Relaxed structures: Sr2Ag2ZrS5

In Sr2Ag2ZrS5, a fraction x of the S atoms was replaced by Se. Every composition used one cell of 10 atoms with 5 of these sites, and the atoms and the lattice relaxed.

Sr2Ag2ZrS5 (C2/m), relaxed in PBEsol (VASP):
{"group": "C2/m", "cell": {"a": 12.761, "b": 3.857, "c": 10.131, "beta": 119.67}, "sites": [["Ag", "4i", 0.1531, 0.5, 0.4188], ["S", "2d", 0, 0.5, 0.5], ["S", "4i", 0.1094, 0.5, 0.9449], ["S", "4i", 0.1698, 0, 0.2718], ["Sr", "4i", 0.1541, 0, 0.7407], ["Zr", "2a", 0, 0, 0]]}

Sr2Ag2ZrSe2S3 (C2/m), relaxed in PBEsol (VASP):
{"group": "C2/m", "cell": {"a": 12.806, "b": 3.892, "c": 10.425, "beta": 118.37}, "sites": [["Ag", "4i", 0.1574, 0.5, 0.4299], ["S", "2d", 0, 0.5, 0.5], ["S", "4i", 0.1096, 0.5, 0.947], ["Se", "4i", 0.1707, 0, 0.2718], ["Sr", "4i", 0.1418, 0, 0.7384], ["Zr", "2a", 0, 0, 0]]}

Sr2Ag2ZrSe2S3 (C2/m), relaxed in r2SCAN (VASP):
{"group": "C2/m", "cell": {"a": 13.075, "b": 3.932, "c": 10.55, "beta": 118.8}, "sites": [["Ag", "4i", 0.1551, 0.5, 0.4271], ["S", "2d", 0, 0.5, 0.5], ["S", "4i", 0.1066, 0.5, 0.9448], ["Se", "4i", 0.1725, 0, 0.2705], ["Sr", "4i", 0.143, 0, 0.7393], ["Zr", "2a", 0, 0, 0]]}

Sr2Ag2ZrSe3S2 (C2/m), relaxed in PBEsol (VASP):
{"group": "C2/m", "cell": {"a": 12.98, "b": 3.926, "c": 10.506, "beta": 118.64}, "sites": [["Ag", "4i", 0.1613, 0.5, 0.4263], ["S", "4i", 0.1079, 0.5, 0.9475], ["Se", "2d", 0, 0.5, 0.5], ["Se", "4i", 0.1704, 0, 0.2697], ["Sr", "4i", 0.1497, 0, 0.7492], ["Zr", "2a", 0, 0, 0]]}

Sr2Ag2ZrSe3S2 (C2/m), relaxed in r2SCAN (VASP):
{"group": "C2/m", "cell": {"a": 13.224, "b": 3.965, "c": 10.644, "beta": 119.0}, "sites": [["Ag", "4i", 0.1594, 0.5, 0.4244], ["S", "4i", 0.1056, 0.5, 0.9458], ["Se", "2d", 0, 0.5, 0.5], ["Se", "4i", 0.1717, 0, 0.2681], ["Sr", "4i", 0.1502, 0, 0.7494], ["Zr", "2a", 0, 0, 0]]}

Sr2Ag2ZrSe4S (Cm), relaxed in PBEsol (VASP):
{"group": "Cm", "cell": {"a": 13.073, "b": 3.975, "c": 10.531, "beta": 118.8}, "sites": [["Ag", "2a", 0.1615, 0.5, 0.4272], ["Ag", "2a", 0.3382, 0, 0.5735], ["S", "2a", 0.1077, 0.5, 0.946], ["Se", "2a", 0.0005, 0.5, 0.5013], ["Se", "2a", 0.1695, 0, 0.2712], ["Se", "2a", 0.3307, 0.5, 0.729], ["Se", "2a", 0.3871, 0, 0.052], ["Sr", "2a", 0.1499, 0, 0.744], ["Sr", "2a", 0.3489, 0.5, 0.2576], ["Zr", "2a", 0.0058, 0, 0.9982]]}

Sr2Ag2ZrSe4S (Cm), relaxed in r2SCAN (VASP):
{"group": "Cm", "cell": {"a": 13.336, "b": 4.013, "c": 10.675, "beta": 119.23}, "sites": [["Ag", "2a", 0.1557, 0.5, 0.421], ["Ag", "2a", 0.3379, 0, 0.5729], ["S", "2a", 0.1052, 0.5, 0.9451], ["Se", "2a", 0.0017, 0.5, 0.504], ["Se", "2a", 0.1722, 0, 0.2691], ["Se", "2a", 0.3303, 0.5, 0.7299], ["Se", "2a", 0.3902, 0, 0.0551], ["Sr", "2a", 0.1523, 0, 0.7468], ["Sr", "2a", 0.3498, 0.5, 0.2589], ["Zr", "2a", 0.0046, 0, 0.9972]]}

Sr2Ag2ZrSe5 (C2/m), relaxed in PBEsol (VASP):
{"group": "C2/m", "cell": {"a": 13.174, "b": 4.023, "c": 10.546, "beta": 118.96}, "sites": [["Ag", "4i", 0.1616, 0.5, 0.427], ["Se", "2d", 0, 0.5, 0.5], ["Se", "4i", 0.1129, 0.5, 0.9462], ["Se", "4i", 0.1687, 0, 0.2726], ["Sr", "4i", 0.1518, 0, 0.7383], ["Zr", "2a", 0, 0, 0]]}

Sr2Ag2ZrSe5 (C2/m), relaxed in r2SCAN (VASP):
{"group": "C2/m", "cell": {"a": 13.452, "b": 4.062, "c": 10.699, "beta": 119.51}, "sites": [["Ag", "4i", 0.1585, 0.5, 0.4238], ["Se", "2d", 0, 0.5, 0.5], ["Se", "4i", 0.1099, 0.5, 0.9444], ["Se", "4i", 0.1705, 0, 0.2713], ["Sr", "4i", 0.1527, 0, 0.7396], ["Zr", "2a", 0, 0, 0]]}
